Relaxed structures from a DFT study of these cases:
- MoCl5 adsorbed on a full inhibitor layer of pentanenitrile (bound by BuCN → C5H8N* + ½ H2; 2.6 per nm²) on bare Mo(110)
- the reaction MoCl5 → MoCl4* + Cl* at a full inhibitor layer of pentanenitrile (bound by BuCN → C5H8N* + ½ H2; 2.6 per nm²) on bare Mo(110)
- MoCl5 adsorbed on a full inhibitor layer of pentanenitrile (bound by BuCN → C5H8N* + ½ H2; 2.6 per nm²), less one molecule per cell, on bare Mo(110)
- the reaction MoCl5 → MoCl4* + Cl* at a full inhibitor layer of pentanenitrile (bound by BuCN → C5H8N* + ½ H2; 2.6 per nm²), less one molecule per cell, on bare Mo(110)

They can include metastable forms and reference structures, such as a clean host or a free molecule. Learned potentials proposed many of the starting structures, and made any amorphous part.

A slab (C15Cl5H24Mo89N3), relaxed in r2SCAN+rVV10 with the first 44 atoms held:
136
Lattice="12.9631 0 0 -6.1003 11.8623 0 0 0 25" pbc="T T F"
Mo 6.482 0 6
Mo 9.15 0.539 6
Mo 11.819 1.078 6
Mo 1.525 1.618 6
Mo 4.194 2.157 6
Mo 6.863 2.696 6
Mo 9.532 3.235 6
Mo -0.762 3.774 6
Mo 1.906 4.314 6
Mo 4.575 4.853 6
Mo 7.244 5.392 6
Mo -3.05 5.931 6
Mo -0.381 6.47 6
Mo 2.288 7.01 6
Mo 4.957 7.549 6
Mo 7.625 8.088 6
Mo -2.669 8.627 6
Mo 0 9.166 6
Mo 2.669 9.706 6
Mo 5.338 10.245 6
Mo -4.957 10.784 6
Mo -2.288 11.323 6
Mo 0 0 8.223
Mo 2.669 0.539 8.223
Mo 5.338 1.078 8.223
Mo 8.007 1.618 8.223
Mo 10.676 2.157 8.223
Mo 0.381 2.696 8.223
Mo 3.05 3.235 8.223
Mo 5.719 3.774 8.223
Mo 8.388 4.314 8.223
Mo -1.906 4.853 8.223
Mo 0.763 5.392 8.223
Mo 3.431 5.931 8.223
Mo 6.1 6.47 8.223
Mo 8.769 7.01 8.223
Mo -1.525 7.549 8.223
Mo 1.144 8.088 8.223
Mo 3.813 8.627 8.223
Mo 6.482 9.166 8.223
Mo -3.813 9.706 8.223
Mo -1.144 10.245 8.223
Mo 1.525 10.784 8.223
Mo 4.194 11.323 8.223
Mo 1.525 1.614 10.427
Mo 4.158 2.183 10.437
Mo 9.533 3.208 10.44
Mo -0.793 3.785 10.423
Mo 4.592 4.847 10.446
Mo 4.96 7.545 10.437
Mo 0.01 9.182 10.433
Mo 5.323 10.237 10.436
Mo -2.264 11.332 10.423
Mo 6.499 -0.001 10.48
Mo 9.152 0.538 10.469
Mo 11.823 1.092 10.488
Mo 6.862 2.705 10.471
Mo 1.882 4.314 10.499
Mo 7.25 5.386 10.474
Mo 9.907 5.931 10.455
Mo -0.369 6.493 10.462
Mo 2.312 7.004 10.46
Mo 7.631 8.1 10.474
Mo -2.658 8.638 10.491
Mo 2.677 9.698 10.467
Mo -4.935 10.782 10.458
Mo -1.887 4.85 12.542
Mo 2.735 0.458 12.595
Mo 5.325 1.198 12.577
Mo 8.389 4.309 12.606
Mo 0.73 5.417 12.624
Mo 3.419 5.958 12.622
Mo 6.145 6.489 12.626
Mo -1.539 7.529 12.578
Mo 1.163 8.143 12.63
Mo 6.524 9.164 12.596
Mo 4.236 11.268 12.65
Mo 6.838 11.799 12.578
Mo 8.072 1.602 12.729
Mo 10.674 2.113 12.664
Mo 0.235 2.797 12.694
Mo 2.976 3.205 12.658
Mo 5.64 3.8 12.685
Mo 8.799 7.017 12.744
Mo 3.873 8.66 12.702
Mo -3.755 9.622 12.666
Mo -1.062 10.331 12.724
Mo 1.553 10.844 12.661
N 1.071 1.008 13.762
N 6.833 4.936 13.875
N 1.843 6.542 13.925
C 1.779 2.103 14.149
C 7.751 5.875 14.24
C 2.756 7.528 14.205
H -2.109 4.77 14.642
H -1.147 7.48 14.597
H 6.708 9.667 14.605
Mo 6.119 0.204 14.718
C -0.936 2.858 14.738
C -3.421 7.952 14.721
H -3.473 9.067 14.733
Cl 0.41 9.63 14.683
C 4.442 9.81 14.668
H 4.422 10.951 14.683
H 11.075 2.251 14.792
Cl 5.078 2.525 14.844
Cl -2.425 11.228 14.789
Cl 8.188 1.489 15.172
C -1.309 4.253 15.228
C 5.804 9.436 15.233
H -0.443 4.917 15.296
C -2.031 7.608 15.272
H 5.819 8.38 15.502
C 1.486 2.495 15.588
C 2.996 7.939 15.645
H 2.533 10.049 15.647
H 1.733 3.548 15.746
C 8.053 6.127 15.694
C 3.407 9.409 15.735
H -0.152 1.129 15.808
C -0.014 2.211 15.809
H -2.079 6.654 15.797
C 8.542 7.559 15.832
H 7.688 8.221 15.781
H 8.819 5.409 16.017
H 3.789 7.293 16.043
H -1.69 8.371 15.981
H 6.043 10.018 16.135
H -1.771 4.214 16.227
H 2.094 1.907 16.287
H 7.17 5.93 16.313
H 2.105 7.742 16.25
H 3.817 9.606 16.735
H -0.31 2.569 16.802
H -3.961 7.719 16.816
Cl 5.865 0.064 17.107

A slab (C15H24Mo88N3), relaxed in r2SCAN+rVV10 with the first 44 atoms held:
130
Lattice="12.9631 0 0 -6.1003 11.8623 0 0 0 25" pbc="T T F"
Mo 6.482 0 6
Mo 9.15 0.539 6
Mo 11.819 1.078 6
Mo 1.525 1.618 6
Mo 4.194 2.157 6
Mo 6.863 2.696 6
Mo 9.532 3.235 6
Mo -0.762 3.774 6
Mo 1.906 4.314 6
Mo 4.575 4.853 6
Mo 7.244 5.392 6
Mo -3.05 5.931 6
Mo -0.381 6.47 6
Mo 2.288 7.01 6
Mo 4.957 7.549 6
Mo 7.625 8.088 6
Mo -2.669 8.627 6
Mo 0 9.166 6
Mo 2.669 9.706 6
Mo 5.338 10.245 6
Mo -4.957 10.784 6
Mo -2.288 11.323 6
Mo 0 0 8.223
Mo 2.669 0.539 8.223
Mo 5.338 1.078 8.223
Mo 8.007 1.618 8.223
Mo 10.676 2.157 8.223
Mo 0.381 2.696 8.223
Mo 3.05 3.235 8.223
Mo 5.719 3.774 8.223
Mo 8.388 4.314 8.223
Mo -1.906 4.853 8.223
Mo 0.763 5.392 8.223
Mo 3.431 5.931 8.223
Mo 6.1 6.47 8.223
Mo 8.769 7.01 8.223
Mo -1.525 7.549 8.223
Mo 1.144 8.088 8.223
Mo 3.813 8.627 8.223
Mo 6.482 9.166 8.223
Mo -3.813 9.706 8.223
Mo -1.144 10.245 8.223
Mo 1.525 10.784 8.223
Mo 4.194 11.323 8.223
Mo 1.549 1.61 10.442
Mo 9.554 3.219 10.442
Mo -0.783 3.775 10.429
Mo 4.94 7.542 10.438
Mo -0.008 9.181 10.413
Mo -4.946 10.787 10.45
Mo -2.262 11.317 10.44
Mo 6.495 0.022 10.457
Mo 9.163 0.561 10.468
Mo 11.831 1.093 10.502
Mo 4.192 2.16 10.476
Mo 6.873 2.703 10.475
Mo 1.896 4.304 10.493
Mo 4.592 4.844 10.472
Mo 7.254 5.392 10.472
Mo 9.906 5.928 10.461
Mo -0.376 6.488 10.453
Mo 2.311 7.009 10.466
Mo 7.613 8.098 10.473
Mo -2.673 8.624 10.46
Mo 2.669 9.717 10.471
Mo 5.321 10.231 10.453
Mo -1.876 4.873 12.538
Mo -1.106 10.284 12.529
Mo 2.701 0.526 12.618
Mo 5.378 1.111 12.608
Mo 8.029 1.628 12.602
Mo 8.383 4.301 12.627
Mo 0.726 5.401 12.621
Mo 6.12 6.499 12.621
Mo -1.522 7.582 12.606
Mo 1.15 8.14 12.592
Mo 6.515 9.176 12.586
Mo -3.757 9.669 12.634
Mo 1.504 10.81 12.572
Mo 6.823 11.793 12.614
Mo 10.649 2.12 12.691
Mo 0.27 2.774 12.709
Mo 3.036 3.218 12.699
Mo 5.653 3.74 12.679
Mo 3.406 5.957 12.656
Mo 8.805 7.033 12.712
Mo 3.841 8.673 12.74
Mo 4.22 11.298 12.678
N 1.113 1 13.816
N 6.804 4.916 13.902
N 1.786 6.547 13.923
C 1.8 2.12 14.208
C 7.715 5.894 14.207
C 2.621 7.59 14.225
H -2.072 4.825 14.637
H -1.153 8.041 14.601
C -3.446 8.121 14.649
H -3.513 9.262 14.646
C -0.922 2.896 14.736
C 4.149 9.914 14.69
H 4.198 11.056 14.69
H 11.067 2.313 14.782
H 6.342 9.781 14.81
C -1.276 4.301 15.221
C -2.058 7.843 15.241
H 2.052 10.111 15.212
H -0.402 4.955 15.281
C 5.438 9.493 15.389
C 1.466 2.52 15.636
C 8.038 6.253 15.639
H -1.983 6.822 15.615
C 2.678 8.108 15.645
H 7.581 8.326 15.555
H 5.466 8.417 15.568
C 2.951 9.606 15.598
C 8.466 7.716 15.71
H -0.178 1.152 15.806
C -0.037 2.234 15.825
H 1.704 3.575 15.793
H 8.839 5.59 15.991
H -1.85 8.525 16.076
H -1.733 4.269 16.223
H 3.473 7.589 16.193
H 1.737 7.884 16.162
H 7.172 6.068 16.287
H 2.055 1.937 16.356
H 5.573 10.001 16.356
H 3.124 9.995 16.612
H 8.842 7.945 16.717
H -0.356 2.583 16.815

A slab (C15Cl5H24Mo89N3, net moment 0.5 μB), relaxed in r2SCAN+rVV10 with the first 44 atoms held:
136
Lattice="12.9631 0 0 -6.1003 11.8623 0 0 0 25" pbc="T T F"
Mo 6.482 0 6
Mo 9.15 0.539 6
Mo 11.819 1.078 6
Mo 1.525 1.618 6
Mo 4.194 2.157 6
Mo 6.863 2.696 6
Mo 9.532 3.235 6
Mo -0.762 3.774 6
Mo 1.906 4.314 6
Mo 4.575 4.853 6
Mo 7.244 5.392 6
Mo -3.05 5.931 6
Mo -0.381 6.47 6
Mo 2.288 7.01 6
Mo 4.957 7.549 6
Mo 7.625 8.088 6
Mo -2.669 8.627 6
Mo 0 9.166 6
Mo 2.669 9.706 6
Mo 5.338 10.245 6
Mo -4.957 10.784 6
Mo -2.288 11.323 6
Mo 0 0 8.223
Mo 2.669 0.539 8.223
Mo 5.338 1.078 8.223
Mo 8.007 1.618 8.223
Mo 10.676 2.157 8.223
Mo 0.381 2.696 8.223
Mo 3.05 3.235 8.223
Mo 5.719 3.774 8.223
Mo 8.388 4.314 8.223
Mo -1.906 4.853 8.223
Mo 0.763 5.392 8.223
Mo 3.431 5.931 8.223
Mo 6.1 6.47 8.223
Mo 8.769 7.01 8.223
Mo -1.525 7.549 8.223
Mo 1.144 8.088 8.223
Mo 3.813 8.627 8.223
Mo 6.482 9.166 8.223
Mo -3.813 9.706 8.223
Mo -1.144 10.245 8.223
Mo 1.525 10.784 8.223
Mo 4.194 11.323 8.223
Mo 1.551 1.604 10.443
Mo -0.776 3.777 10.416
Mo -0.375 6.492 10.444
Mo 2.292 7.028 10.446
Mo 4.939 7.549 10.424
Mo -2.662 8.63 10.448
Mo -0.001 9.184 10.412
Mo -4.96 10.781 10.421
Mo -2.261 11.317 10.421
Mo 6.51 0.025 10.475
Mo 9.177 0.549 10.472
Mo 11.827 1.101 10.49
Mo 4.188 2.181 10.484
Mo 6.87 2.685 10.518
Mo 9.536 3.215 10.453
Mo 1.905 4.317 10.503
Mo 4.588 4.843 10.468
Mo 7.24 5.382 10.472
Mo -3.049 5.931 10.458
Mo 7.62 8.094 10.455
Mo 2.668 9.715 10.469
Mo 5.315 10.234 10.459
Mo -1.847 4.875 12.534
Mo 2.646 0.481 12.562
Mo 0.732 5.411 12.602
Mo 6.181 6.507 12.581
Mo -1.513 7.592 12.614
Mo 1.195 8.119 12.591
Mo 6.52 9.168 12.584
Mo -3.788 9.651 12.61
Mo -1.149 10.282 12.556
Mo 1.489 10.769 12.568
Mo 4.258 11.276 12.648
Mo 6.819 11.791 12.595
Mo 5.297 1.098 12.685
Mo 8.047 1.673 12.722
Mo 10.722 2.161 12.654
Mo 0.274 2.76 12.711
Mo 2.958 3.182 12.712
Mo 8.431 4.359 12.675
Mo 3.518 5.938 12.665
Mo 8.857 7.046 12.707
Mo 3.852 8.628 12.722
Mo 5.684 3.692 12.913
N 1.091 0.972 13.82
N 6.829 5.073 13.895
N 1.741 6.541 13.909
C 1.774 2.081 14.228
C 7.781 5.992 14.23
C 2.715 7.442 14.212
H -0.97 8.121 14.513
Cl 3.935 4.446 14.603
H -2.01 4.846 14.64
C -3.282 8.143 14.628
H -3.376 9.282 14.609
H 6.628 9.661 14.633
C -0.922 2.877 14.745
C 4.39 9.673 14.717
H 4.378 10.805 14.749
H 11.074 2.303 14.78
Cl 1.927 11.817 14.79
Mo 6.393 1.682 14.876
Cl 8.53 2.968 14.948
Cl -1.434 11.697 14.859
C -1.247 4.286 15.235
C -1.863 7.914 15.177
H -0.354 4.912 15.317
C 5.765 9.305 15.254
H 5.854 8.23 15.414
H -1.752 6.908 15.581
H 2.41 9.721 15.638
C 1.443 2.456 15.661
C 8.141 6.316 15.659
C 3.064 7.726 15.653
H 7.856 8.428 15.72
H -0.222 1.107 15.8
C -0.059 2.185 15.833
H 1.687 3.505 15.841
C 8.69 7.737 15.753
C 3.359 9.21 15.771
H 3.93 7.116 15.933
H 8.887 5.585 15.995
H -1.644 8.632 15.978
H -1.727 4.258 16.225
H 5.982 9.806 16.209
H 7.273 6.185 16.317
H 2.239 7.43 16.311
H 2.033 1.861 16.368
H -3.794 7.88 16.731
H -0.386 2.528 16.823
Cl 5.463 2.694 16.753
H 3.719 9.456 16.78
